Relaxed crystal structures

GaAl2N3 (Cmc21), relaxed in r2SCAN:
{"group": "Cmc2_1", "cell": {"a": 9.391, "b": 5.42, "c": 5.056}, "sites": [["Ga", "4a", 0, 0.3311, 0], ["Al", "8b", 0.1678, 0.8343, -0.0004], ["N", "4a", 0, 0.3252, 0.3875], ["N", "8b", 0.1709, 0.8377, 0.3748]]}
